Relaxed surfaces of ZnBeSi2As4 (Pc)

Miller indices refer to the conventional cell with roughly a = 6.6 Å, b = 7.7 Å, c = 6.6 Å, beta = 108.8°. A slab's termination, or an adsorbate's site, needn't be the most stable one. Unless it was free, the lattice is the bulk crystal's, which may come from another functional.

A (010) slab with H added as an adsorbate (As16Be4HSi8Zn4, net moment 1 μB), relaxed in r2SCAN with the first 16 atoms held:
33
Lattice="6.6441 0 0 2.1393 6.2916 0 0 0 27.4213" pbc="T T F"
As 6.72 2.514 5.503
As 4.514 5.498 5.513
Zn 0.227 0.208 6.105
Si 4.733 3.277 6.199
Be 7.595 3.093 7.615
Si 5.401 6.251 7.567
As 3.167 2.351 7.687
As 7.591 5.363 7.667
As 6.524 2.337 9.51
As 4.283 5.399 9.473
Si 8.72 6.237 9.542
Be 4.341 3.122 9.552
As 3.283 2.409 11.44
Zn 5.4 6.277 11.428
Si 7.663 3.122 11.466
As 7.664 5.463 11.475
Si 4.348 3.124 13.443
As 6.606 2.403 13.47
As 4.343 5.469 13.464
Zn 8.712 6.269 13.511
As 3.189 2.342 15.379
Be 7.647 3.092 15.369
Si 5.412 6.244 15.398
As 7.607 5.379 15.479
As 6.496 2.349 17.169
Be 4.325 3.092 17.221
As 4.257 5.377 17.27
Si 8.69 6.26 17.398
Zn 3.597 0.006 18.959
As 3.215 2.351 19.005
Si 7.685 3.167 19.067
As 7.908 5.484 19.498
H 6.98 2.639 20.269

A (010) slab with H added as an adsorbate (As16Be4HSi8Zn4, net moment 1 μB), relaxed in r2SCAN with the first 16 atoms held:
33
Lattice="6.6441 0 0 2.1393 6.2916 0 0 0 27.4213" pbc="T T F"
As 6.72 2.514 5.503
As 4.514 5.498 5.513
Zn 0.227 0.208 6.105
Si 4.733 3.277 6.199
Be 7.595 3.093 7.615
Si 5.401 6.251 7.567
As 3.167 2.351 7.687
As 7.591 5.363 7.667
As 6.524 2.337 9.51
As 4.283 5.399 9.473
Si 8.72 6.237 9.542
Be 4.341 3.122 9.552
As 3.283 2.409 11.44
Zn 5.4 6.277 11.428
Si 7.663 3.122 11.466
As 7.664 5.463 11.475
Si 4.35 3.128 13.44
As 6.608 2.41 13.475
As 4.343 5.47 13.46
Zn 8.716 6.277 13.507
As 3.194 2.343 15.375
Be 7.664 3.115 15.365
Si 5.407 6.246 15.39
As 7.608 5.395 15.477
As 6.514 2.364 17.183
Be 4.345 3.104 17.183
As 4.266 5.372 17.271
Si 8.701 6.263 17.392
Zn 3.577 0.049 18.926
As 3.212 2.4 19.02
Si 7.664 3.219 19.079
As 7.884 5.529 19.499
H 3.811 3.068 20.226

A (010) slab with H added as an adsorbate (As16Be4HSi8Zn4, net moment 1 μB), relaxed in r2SCAN with the first 16 atoms held:
33
Lattice="6.6441 0 0 2.1393 6.2916 0 0 0 27.4213" pbc="T T F"
As 6.72 2.514 5.503
As 4.514 5.498 5.513
Zn 0.227 0.208 6.105
Si 4.733 3.277 6.199
Be 7.595 3.093 7.615
Si 5.401 6.251 7.567
As 3.167 2.351 7.687
As 7.591 5.363 7.667
As 6.524 2.337 9.51
As 4.283 5.399 9.473
Si 8.72 6.237 9.542
Be 4.341 3.122 9.552
As 3.283 2.409 11.44
Zn 5.4 6.277 11.428
Si 7.663 3.122 11.466
As 7.664 5.463 11.475
As 4.334 5.456 13.448
As 6.614 2.416 13.479
Si 4.346 3.114 13.457
Zn 8.717 6.286 13.496
As 3.196 2.329 15.414
Be 7.671 3.133 15.367
Si 5.397 6.226 15.374
As 7.608 5.411 15.46
As 6.531 2.404 17.187
Be 4.335 3.014 17.285
As 4.232 5.369 17.257
Si 6.555 0.02 17.363
Zn 3.596 0.2 18.721
Si 7.714 3.289 19.072
As 3.358 2.819 19.408
As 7.843 5.63 19.446
H 3.166 1.402 20.049
